Relaxed crystal structures

BaMn2O6 (P4/mmm), relaxed in r2SCAN:
{"group": "P4/mmm", "cell": {"a": 3.693, "c": 8.024}, "sites": [["Ba", "1c", 0.5, 0.5, 0], ["Mn", "2g", 0, 0, 0.2864], ["O", "1a", 0, 0, 0], ["O", "1b", 0, 0, 0.5], ["O", "4i", 0, 0.5, 0.2526]]}

MnO3 (Pm-3m), relaxed in r2SCAN:
{"group": "Pm-3m", "cell": {"a": 3.569}, "sites": [["Mn", "1a", 0, 0, 0], ["O", "3d", 0.5, 0, 0]]}

MnSb2 (Pnnm), relaxed in PBEsol:
{"group": "Pnnm", "cell": {"a": 5.893, "b": 6.635, "c": 3.179}, "sites": [["Mn", "2a", 0, 0, 0], ["Sb", "4g", 0.1888, 0.3568, 0]]}

BaMn4O12 (Im-3m), relaxed in r2SCAN:
{"group": "Im-3m", "cell": {"a": 7.398}, "sites": [["Ba", "2a", 0, 0, 0], ["Mn", "8c", 0.25, 0.25, 0.25], ["O", "24h", 0, 0.2501, 0.2501]]}

MnO3 (Ama2), relaxed in r2SCAN:
{"group": "Ama2", "cell": {"a": 5.37, "b": 8.582, "c": 4.974}, "sites": [["Mn", "4b", 0.25, 0.1085, 0.5], ["O", "4a", 0, 0, 0.3833], ["O", "4b", 0.25, 0.27, 0.3516], ["O", "4b", 0.25, 0.1183, 0.8121]]}

MnO3 (R-3c), relaxed in r2SCAN:
{"group": "R-3c", "cell": {"a": 4.679, "c": 12.055}, "sites": [["Mn", "6b", 0, 0, 0], ["O", "18e", 0.656, 0, 0.25]]}

MnO3 (P2/c), relaxed in PBEsol:
{"group": "P2/c", "cell": {"a": 6.493, "b": 4.819, "c": 5.144, "beta": 94.03}, "sites": [["Mn", "4g", 0.25, 0.2457, 0.1736], ["O", "2e", 0, 0.1482, 0.25], ["O", "2f", 0.5, 0.3779, 0.25], ["O", "4g", 0.1856, 0.4245, 0.9135], ["O", "4g", 0.323, 0.0483, 0.5608]]}
